Relaxed point defects in NaPd3O4 (Pm-3n)

Each is one defect in a periodic cell, named by the atoms that it adds and removes. Nearby atoms may have rearranged, and its site needn't be the most stable one. Unless it was free, the lattice is the bulk crystal's, which may come from another functional.

One O vacancy (Na8O31Pd24), relaxed in r2SCAN:
63
Lattice="5.666 -5.666 -5.666 5.666 5.666 -5.666 5.666 5.666 5.666" pbc="T T T"
O 9.971 1.372 -9.953
Pd 9.936 -0.003 -8.508
O 7.083 -1.427 -7.072
O 9.911 -1.412 -7.083
O 7.088 1.411 -7.083
O 9.926 1.417 -7.093
O 12.786 1.461 -7.138
Pd 11.341 2.836 -7.103
O 9.916 4.245 -7.078
O 7.038 -4.287 -7.027
Pd 8.502 -1.437 -5.657
Pd 8.504 1.417 -5.671
Pd 14.158 4.25 -5.659
Pd 8.49 4.27 -5.669
Na 5.676 -0.019 -5.649
O 7.086 1.417 -4.253
O 9.916 1.422 -4.255
Pd 5.662 2.835 -4.253
O 7.045 4.305 -4.294
Pd 5.751 -2.918 -4.25
O 7.127 -1.472 -4.212
O 4.265 -1.432 -4.25
O 4.25 1.41 -4.243
O 12.745 1.42 -4.25
Pd 11.327 2.838 -4.25
O 12.743 4.25 -4.244
O 9.905 4.26 -4.25
O 9.86 7.12 -4.205
O 12.749 7.079 -4.246
Pd 7.083 5.751 -2.918
Na 2.852 -2.843 -2.85
Pd 4.25 -0.009 -2.824
Pd 7.086 -0.002 -2.829
Pd 9.916 0.007 -2.84
Na 2.824 2.816 -2.814
Na 8.482 2.852 -2.843
Pd 9.895 5.675 -2.83
Pd 12.749 5.661 -2.828
O 7.069 -1.395 -1.399
O 4.234 1.417 -1.401
O 7.076 1.423 -1.417
O 9.894 1.43 -1.434
Pd 5.657 2.842 -1.417
Pd 11.329 2.824 -1.396
O 9.92 4.25 -1.421
O 7.083 4.265 -1.432
O 9.933 7.069 -1.395
Pd 11.339 8.492 -1.417
Na 5.647 0.017 0.009
Pd 8.501 1.413 -0.004
Pd 8.509 4.25 -0.009
Na 5.683 5.676 -0.019
Pd 8.503 7.086 -0.002
Pd 2.748 1.417 0.085
Pd 5.664 2.837 1.42
O 7.089 4.25 1.41
O 4.271 4.267 1.403
O 9.898 9.894 1.43
Pd 7.079 5.662 2.835
Na 2.894 2.894 2.894
O 4.25 4.25 4.25
O 7.096 4.232 4.228
Na 5.605 5.605 5.605
